Relaxed structures from a DFT study of W substituting for Ti at the (113) twin boundary in C54 TiSi2

They can include metastable forms and reference structures, such as a clean host or a free molecule. Learned potentials proposed many of the starting structures, and made any amorphous part.

A slab (Si96Ti47W), relaxed in r2SCAN with the first 20 atoms held:
144
Lattice="9.5151 0 0 3.6002 7.5218 0 0 0 40.75" pbc="T T F"
Si 5.832 3.123 18.405
Si 10.589 3.123 18.405
Si 4.633 6.003 18.535
Si 9.391 6.003 18.535
Ti 3.577 1.875 18.972
Ti 8.335 1.875 18.972
Si 1.158 0.936 19.682
Si 5.915 0.936 19.682
Ti 2.395 4.929 19.682
Ti 7.152 4.929 19.682
Si 4.847 6.037 20.796
Si 9.605 6.037 20.796
Si 2.337 2.722 20.983
Si 7.095 2.722 20.983
Si 7.171 7.128 21.169
Si 11.928 7.128 21.169
Ti 4.743 3.61 21.492
Ti 9.501 3.61 21.492
Ti 1.103 0.764 22.145
Ti 5.861 0.764 22.145
Si 3.609 1.438 6.501
Si 8.368 1.438 6.501
Si 5.986 4.774 6.722
Si 10.744 4.774 6.723
Si 1.202 0.368 7.07
Si 5.96 0.368 7.07
Ti 3.626 3.853 7.303
Ti 8.383 3.853 7.303
Si 5.995 2.652 7.944
Si 10.752 2.652 7.943
Ti 7.216 6.765 7.853
Ti 11.973 6.765 7.853
Si 4.798 5.711 8.592
Si 9.555 5.711 8.593
Si 3.583 1.588 8.894
Si 8.34 1.588 8.893
Si 2.404 4.486 9.41
Si 7.162 4.486 9.41
Ti 1.212 0.486 9.661
Ti 5.969 0.486 9.661
Ti 4.811 3.352 10.213
Ti 9.569 3.352 10.213
Si 7.216 6.82 10.403
Si 11.974 6.82 10.403
Si 2.437 2.229 11.026
Si 7.195 2.229 11.026
Si 4.76 5.723 11.156
Si 9.518 5.723 11.156
Si 4.736 1.111 11.779
Si 9.493 1.111 11.779
Ti 2.406 4.582 11.959
Ti 7.164 4.582 11.959
Ti 5.987 7.486 12.543
Ti 10.745 7.486 12.543
Si 4.803 3.428 12.765
Si 9.56 3.428 12.765
Si 3.641 6.334 13.337
Si 8.398 6.334 13.337
Si 2.361 2.324 13.533
Si 7.119 2.324 13.533
Si 5.945 5.223 14.09
Si 10.703 5.222 14.09
Ti 4.767 1.169 14.316
Ti 9.525 1.169 14.316
Ti 3.588 4.081 14.92
Ti 8.346 4.081 14.92
Si 2.418 0.014 15.095
Si 7.175 0.014 15.095
Si 5.989 2.917 15.717
Si 10.747 2.917 15.717
Si 8.317 6.45 15.858
Si 3.559 6.45 15.858
Si 3.535 1.816 16.439
Si 8.292 1.816 16.439
Ti 5.987 5.264 16.628
Ti 10.744 5.264 16.627
Ti 1.187 0.714 17.243
Ti 5.945 0.714 17.243
Si 3.604 4.074 17.487
Si 8.362 4.074 17.487
Si 7.143 7.067 18.029
Si 11.901 7.067 18.029
Si 2.359 4.873 22.315
Si 7.117 4.874 22.313
Si 3.53 1.903 22.948
Si 8.29 1.9 22.945
Si 4.797 5.929 23.192
Si 9.558 5.928 23.193
Si 5.936 3.076 23.687
Si 10.695 3.078 23.693
Ti 7.149 7.058 23.848
Ti 11.907 7.058 23.852
Ti 3.538 4.167 24.488
Ti 8.297 4.168 24.488
Si 1.14 0.72 24.683
Si 5.89 0.723 24.678
Si 5.939 5.322 25.292
Si 10.689 5.323 25.306
Si 3.59 1.815 25.457
Si 8.345 1.817 25.451
Si 3.607 6.431 26.025
Si 8.362 6.439 26.025
Ti 5.943 2.955 26.232
Ti 10.704 2.955 26.248
Ti 2.36 0.069 26.828
Ti 7.112 0.064 26.81
Si 3.527 4.116 27.025
Si 8.309 4.122 27.017
Si 4.7 1.221 27.632
Si 9.47 1.197 27.614
Si 5.958 5.236 27.761
Si 10.751 5.229 27.801
Si 2.411 2.308 28.411
Si 7.176 2.313 28.361
Ti 3.59 6.368 28.579
Ti 8.338 6.387 28.573
Ti 4.759 3.479 29.142
Ti 9.521 3.467 29.15
Si 7.037 0.004 29.34
Si 5.965 7.5 29.405
Si 7.111 4.607 29.849
Si 2.371 4.595 29.974
Si 9.615 1.099 30.118
Si 4.783 1.099 30.197
Si 4.775 5.711 30.739
Si 9.546 5.733 30.708
Ti 7.177 2.24 30.91
Ti 2.41 2.26 31.002
W 11.903 6.89 31.41
Si 4.88 3.4 31.626
Ti 7.14 6.872 31.613
Si 9.536 3.395 31.674
Si 7.327 4.449 32.222
Si 1.095 0.452 32.319
Si 5.99 0.5 32.337
Si 2.35 4.599 32.551
Si 8.437 1.353 33.137
Ti 9.503 5.671 33.242
Ti 4.75 5.577 33.264
Si 3.69 2.834 33.57
Ti 10.682 2.658 33.667
Ti 6.243 2.831 33.713
Si 11.83 6.547 34.045
Si 7.105 5.48 34.248

A slab (Si96Ti47W), relaxed in r2SCAN with the first 20 atoms held:
144
Lattice="9.5151 0 0 3.6002 7.5218 0 0 0 40.75" pbc="T T F"
Si 5.832 3.123 18.405
Si 10.589 3.123 18.405
Si 4.633 6.003 18.535
Si 9.391 6.003 18.535
Ti 3.577 1.875 18.972
Ti 8.335 1.875 18.972
Si 1.158 0.936 19.682
Si 5.915 0.936 19.682
Ti 2.395 4.929 19.682
Ti 7.152 4.929 19.682
Si 4.847 6.037 20.796
Si 9.605 6.037 20.796
Si 2.337 2.722 20.983
Si 7.095 2.722 20.983
Si 7.171 7.128 21.169
Si 11.928 7.128 21.169
Ti 4.743 3.61 21.492
Ti 9.501 3.61 21.492
Ti 1.103 0.764 22.145
Ti 5.861 0.764 22.145
Si 8.505 1.412 6.475
Si 3.746 1.501 6.535
Si 10.825 4.685 6.674
Si 5.901 4.781 6.674
Si 1.247 0.371 7.062
Si 6.029 0.389 7.053
Ti 8.384 3.846 7.27
W 3.623 3.828 7.471
Ti 11.986 6.743 7.85
Ti 7.195 6.777 7.825
Si 5.979 2.673 7.943
Si 10.737 2.636 7.968
Si 9.57 5.714 8.529
Si 4.824 5.706 8.613
Si 3.572 1.596 8.917
Si 8.346 1.58 8.876
Si 7.166 4.476 9.399
Si 2.343 4.495 9.454
Ti 5.967 0.491 9.65
Ti 1.208 0.477 9.664
Ti 4.81 3.355 10.22
Ti 9.554 3.354 10.21
Si 7.221 6.811 10.391
Si 11.974 6.823 10.401
Si 2.429 2.229 11.039
Si 7.194 2.229 11.023
Si 9.508 5.731 11.142
Si 4.763 5.717 11.168
Si 4.733 1.107 11.776
Si 9.494 1.116 11.779
Ti 2.404 4.587 11.977
Ti 7.168 4.584 11.958
Ti 5.991 7.484 12.54
Ti 10.747 7.482 12.543
Si 4.804 3.423 12.772
Si 9.559 3.431 12.764
Si 3.642 6.336 13.342
Si 8.403 6.331 13.334
Si 2.36 2.321 13.54
Si 7.116 2.322 13.529
Si 5.946 5.22 14.089
Si 10.702 5.222 14.097
Ti 4.769 1.165 14.314
Ti 9.525 1.169 14.315
Ti 3.587 4.082 14.921
Ti 8.345 4.08 14.919
Si 2.418 0.011 15.094
Si 7.176 0.014 15.095
Si 5.988 2.916 15.717
Si 10.745 2.917 15.72
Si 8.316 6.45 15.857
Si 3.56 6.451 15.859
Si 3.536 1.814 16.438
Si 8.292 1.815 16.439
Ti 5.987 5.264 16.628
Ti 10.746 5.264 16.629
Ti 1.188 0.714 17.244
Ti 5.946 0.714 17.243
Si 3.605 4.073 17.488
Si 8.362 4.074 17.487
Si 7.145 7.066 18.027
Si 11.901 7.067 18.029
Si 2.359 4.873 22.314
Si 7.117 4.873 22.314
Si 3.53 1.902 22.947
Si 8.288 1.902 22.947
Si 4.797 5.928 23.193
Si 9.555 5.928 23.192
Si 5.938 3.076 23.69
Si 10.695 3.076 23.691
Ti 7.148 7.059 23.85
Ti 11.906 7.059 23.85
Ti 3.536 4.167 24.488
Ti 8.294 4.167 24.488
Si 1.134 0.721 24.682
Si 5.891 0.721 24.682
Si 5.935 5.321 25.295
Si 10.692 5.321 25.295
Si 3.589 1.813 25.456
Si 8.347 1.813 25.456
Si 3.601 6.433 26.025
Si 8.359 6.433 26.025
Ti 5.944 2.954 26.239
Ti 10.701 2.954 26.239
Ti 2.352 0.063 26.827
Ti 7.11 0.063 26.827
Si 3.536 4.112 27.024
Si 8.294 4.112 27.024
Si 4.707 1.21 27.621
Si 9.465 1.21 27.621
Si 5.955 5.231 27.771
Si 10.713 5.231 27.771
Si 2.407 2.305 28.388
Si 7.165 2.305 28.388
Ti 3.583 6.379 28.567
Ti 8.34 6.379 28.567
Ti 4.759 3.462 29.156
Ti 9.517 3.462 29.156
Si 5.944 7.504 29.392
Si 10.702 7.504 29.392
Si 2.342 4.602 29.874
Si 7.099 4.602 29.874
Si 4.791 1.08 30.145
Si 9.548 1.08 30.145
Si 4.755 5.741 30.723
Si 9.512 5.741 30.723
Ti 2.423 2.242 30.96
Ti 7.181 2.242 30.96
Ti 7.082 6.907 31.614
Ti 11.84 6.907 31.614
Si 4.834 3.433 31.696
Si 9.591 3.433 31.696
Si 2.538 4.459 32.24
Si 7.296 4.459 32.24
Si 1.025 0.5 32.331
Si 5.783 0.5 32.331
Si 3.873 1.882 33.249
Si 8.63 1.882 33.249
Ti 4.716 5.643 33.246
Ti 9.473 5.643 33.246
Ti 1.468 2.778 33.715
Ti 6.226 2.778 33.716
Si 7.044 5.502 34.255
Si 11.801 5.502 34.255

A slab (Si96Ti47W), relaxed in r2SCAN with the first 20 atoms held:
144
Lattice="9.5151 0 0 3.6002 7.5218 0 0 0 40.75" pbc="T T F"
Si 5.832 3.123 18.405
Si 10.589 3.123 18.405
Si 4.633 6.003 18.535
Si 9.391 6.003 18.535
Ti 3.577 1.875 18.972
Ti 8.335 1.875 18.972
Si 1.158 0.936 19.682
Si 5.915 0.936 19.682
Ti 2.395 4.929 19.682
Ti 7.152 4.929 19.682
Si 4.847 6.037 20.796
Si 9.605 6.037 20.796
Si 2.337 2.722 20.983
Si 7.095 2.722 20.983
Si 7.171 7.128 21.169
Si 11.928 7.128 21.169
Ti 4.743 3.61 21.492
Ti 9.501 3.61 21.492
Ti 1.103 0.764 22.145
Ti 5.861 0.764 22.145
Si 5.841 4.909 6.516
Si 10.651 4.952 6.494
Si 2.492 1.475 6.829
Si 7.414 1.467 6.751
Si 9.511 7.128 6.84
Si 4.627 7.035 6.87
Ti 3.52 3.998 7.249
Ti 8.274 3.972 7.239
Ti 7.167 6.728 7.871
Si 5.924 2.868 8.029
Si 10.602 2.931 8
W 11.903 6.722 7.999
Si 9.576 5.568 8.726
Si 4.8 5.563 8.764
Si 3.676 1.573 8.872
Si 8.441 1.59 8.88
Si 2.343 4.466 9.44
Si 7.121 4.479 9.432
Ti 1.231 0.48 9.538
Ti 5.988 0.478 9.515
Ti 4.789 3.38 10.232
Ti 9.54 3.381 10.252
Si 7.214 6.839 10.402
Si 12 6.802 10.459
Si 2.434 2.216 10.987
Si 7.177 2.215 10.985
Si 4.756 5.742 11.227
Si 9.521 5.747 11.209
Si 4.76 1.104 11.737
Si 9.528 1.106 11.745
Ti 2.41 4.584 11.975
Ti 7.168 4.584 11.967
Ti 6.007 7.493 12.552
Ti 10.754 7.497 12.558
Si 4.815 3.418 12.779
Si 9.572 3.426 12.784
Si 3.631 6.337 13.364
Si 8.39 6.338 13.352
Si 2.36 2.325 13.525
Si 7.118 2.329 13.525
Si 5.943 5.222 14.098
Si 10.699 5.225 14.1
Ti 4.767 1.169 14.298
Ti 9.523 1.17 14.301
Ti 3.587 4.082 14.917
Ti 8.343 4.082 14.918
Si 2.416 0.014 15.095
Si 7.172 0.015 15.098
Si 5.991 2.913 15.72
Si 10.749 2.914 15.719
Si 3.563 6.449 15.87
Si 8.32 6.452 15.865
Si 3.54 1.815 16.435
Si 8.298 1.814 16.437
Ti 5.988 5.265 16.632
Ti 10.746 5.264 16.633
Ti 1.19 0.714 17.244
Ti 5.947 0.714 17.245
Si 3.606 4.073 17.486
Si 8.363 4.073 17.487
Si 7.142 7.068 18.031
Si 11.899 7.068 18.033
Si 2.359 4.873 22.314
Si 7.116 4.873 22.314
Si 3.531 1.902 22.947
Si 8.288 1.902 22.947
Si 4.797 5.928 23.192
Si 9.555 5.928 23.193
Si 5.938 3.076 23.69
Si 10.696 3.076 23.69
Ti 7.149 7.059 23.85
Ti 11.907 7.059 23.85
Ti 3.537 4.167 24.487
Ti 8.294 4.167 24.487
Si 1.135 0.722 24.682
Si 5.893 0.722 24.682
Si 5.936 5.321 25.295
Si 10.694 5.321 25.295
Si 3.59 1.813 25.456
Si 8.348 1.814 25.456
Si 3.602 6.433 26.025
Si 8.36 6.433 26.025
Ti 5.945 2.954 26.239
Ti 10.703 2.954 26.239
Ti 2.354 0.063 26.827
Ti 7.111 0.063 26.827
Si 3.538 4.113 27.023
Si 8.295 4.113 27.023
Si 4.709 1.21 27.621
Si 9.467 1.21 27.62
Si 5.956 5.232 27.771
Si 10.714 5.232 27.771
Si 2.409 2.305 28.387
Si 7.167 2.305 28.387
Ti 3.584 6.38 28.567
Ti 8.342 6.38 28.567
Ti 4.761 3.462 29.155
Ti 9.519 3.462 29.155
Si 5.946 7.504 29.391
Si 10.704 7.504 29.391
Si 2.344 4.603 29.873
Si 7.101 4.603 29.873
Si 4.793 1.08 30.144
Si 9.55 1.08 30.144
Si 4.757 5.741 30.722
Si 9.514 5.741 30.722
Ti 2.425 2.243 30.959
Ti 7.183 2.243 30.959
Ti 7.084 6.908 31.614
Ti 11.842 6.907 31.614
Si 4.835 3.433 31.695
Si 9.593 3.433 31.695
Si 2.54 4.46 32.239
Si 7.298 4.46 32.239
Si 1.028 0.501 32.33
Si 5.786 0.501 32.331
Si 3.875 1.881 33.248
Si 8.632 1.881 33.248
Ti 4.719 5.643 33.245
Ti 9.476 5.643 33.245
Ti 1.471 2.777 33.713
Ti 6.229 2.778 33.713
Si 7.047 5.503 34.253
Si 11.804 5.503 34.253

A slab (Si96Ti47W), relaxed in r2SCAN with the first 20 atoms held:
144
Lattice="9.5151 0 0 3.6002 7.5218 0 0 0 40.75" pbc="T T F"
Si 5.832 3.123 18.405
Si 10.589 3.123 18.405
Si 4.633 6.003 18.535
Si 9.391 6.003 18.535
Ti 3.577 1.875 18.972
Ti 8.335 1.875 18.972
Si 1.158 0.936 19.682
Si 5.915 0.936 19.682
Ti 2.395 4.929 19.682
Ti 7.152 4.929 19.682
Si 4.847 6.037 20.796
Si 9.605 6.037 20.796
Si 2.337 2.722 20.983
Si 7.095 2.722 20.983
Si 7.171 7.128 21.169
Si 11.928 7.128 21.169
Ti 4.743 3.61 21.492
Ti 9.501 3.61 21.492
Ti 1.103 0.764 22.145
Ti 5.861 0.764 22.145
Si 3.623 1.437 6.5
Si 8.377 1.436 6.5
Si 5.986 4.774 6.722
Si 10.744 4.774 6.722
Si 1.207 0.368 7.07
Si 5.965 0.368 7.07
Ti 3.626 3.852 7.303
Ti 8.383 3.853 7.303
Si 5.995 2.652 7.944
Si 10.752 2.652 7.944
Ti 7.216 6.765 7.853
Ti 11.974 6.764 7.853
Si 4.798 5.71 8.593
Si 9.556 5.711 8.591
Si 3.583 1.589 8.892
Si 8.34 1.589 8.893
Si 2.405 4.487 9.41
Si 7.162 4.487 9.41
Ti 1.212 0.486 9.66
Ti 5.97 0.486 9.661
Ti 4.812 3.352 10.214
Ti 9.569 3.352 10.213
Si 7.216 6.82 10.403
Si 11.974 6.82 10.403
Si 2.438 2.229 11.026
Si 7.196 2.229 11.026
Si 4.76 5.723 11.156
Si 9.518 5.723 11.156
Si 4.736 1.112 11.779
Si 9.494 1.112 11.779
Ti 2.406 4.582 11.959
Ti 7.164 4.582 11.959
Ti 5.988 7.486 12.543
Ti 10.745 7.486 12.543
Si 4.803 3.428 12.765
Si 9.56 3.428 12.765
Si 3.641 6.334 13.337
Si 8.398 6.334 13.337
Si 2.361 2.324 13.533
Si 7.119 2.324 13.533
Si 5.945 5.223 14.09
Si 10.703 5.222 14.09
Ti 4.767 1.169 14.315
Ti 9.525 1.169 14.315
Ti 3.588 4.081 14.92
Ti 8.346 4.081 14.92
Si 2.417 0.014 15.095
Si 7.175 0.014 15.095
Si 5.989 2.917 15.717
Si 10.746 2.917 15.717
Si 8.316 6.45 15.858
Si 3.559 6.45 15.858
Si 3.535 1.815 16.439
Si 8.292 1.816 16.439
Ti 5.987 5.264 16.627
Ti 10.744 5.264 16.627
Ti 1.187 0.714 17.243
Ti 5.945 0.714 17.243
Si 3.604 4.074 17.487
Si 8.362 4.074 17.487
Si 7.144 7.067 18.029
Si 11.901 7.066 18.029
Si 2.358 4.873 22.314
Si 7.115 4.874 22.313
Si 3.531 1.903 22.948
Si 8.288 1.903 22.948
Si 4.796 5.928 23.193
Si 9.552 5.929 23.192
Si 5.938 3.077 23.69
Si 10.696 3.076 23.69
Ti 7.147 7.059 23.849
Ti 11.905 7.059 23.85
Ti 3.536 4.167 24.488
Ti 8.294 4.166 24.486
Si 1.134 0.722 24.682
Si 5.891 0.723 24.681
Si 5.933 5.32 25.297
Si 10.691 5.321 25.292
Si 3.589 1.815 25.458
Si 8.346 1.815 25.46
Si 3.599 6.433 26.026
Si 8.357 6.435 26.021
Ti 5.942 2.954 26.241
Ti 10.699 2.956 26.24
Ti 2.351 0.062 26.826
Ti 7.109 0.065 26.827
Si 3.536 4.114 27.025
Si 8.29 4.116 27.026
Si 4.71 1.214 27.627
Si 9.465 1.212 27.625
Si 5.961 5.225 27.777
Si 10.714 5.231 27.766
Si 2.41 2.306 28.387
Si 7.162 2.315 28.395
Ti 3.584 6.381 28.569
Ti 8.327 6.383 28.555
Ti 4.756 3.46 29.162
Ti 9.52 3.462 29.155
Si 5.936 7.513 29.385
Si 10.709 7.518 29.385
Si 2.333 4.608 29.883
Si 7.098 4.61 29.91
Si 4.789 1.072 30.158
Si 9.558 1.086 30.156
Si 4.766 5.737 30.727
Si 9.544 5.73 30.651
Ti 2.42 2.241 30.959
Ti 7.166 2.225 30.974
Ti 7.086 6.883 31.581
Ti 11.846 6.914 31.6
Si 4.841 3.425 31.69
Si 9.574 3.451 31.689
Si 2.565 4.465 32.248
Si 7.306 4.44 32.294
Si 1.046 0.517 32.363
Si 5.753 0.497 32.386
W 9.464 5.647 33.089
Si 8.616 1.893 33.243
Si 3.795 1.953 33.25
Ti 4.747 5.64 33.264
Ti 6.18 2.734 33.714
Ti 1.406 2.854 33.737
Si 11.711 5.62 34.2
Si 7.155 5.699 34.202
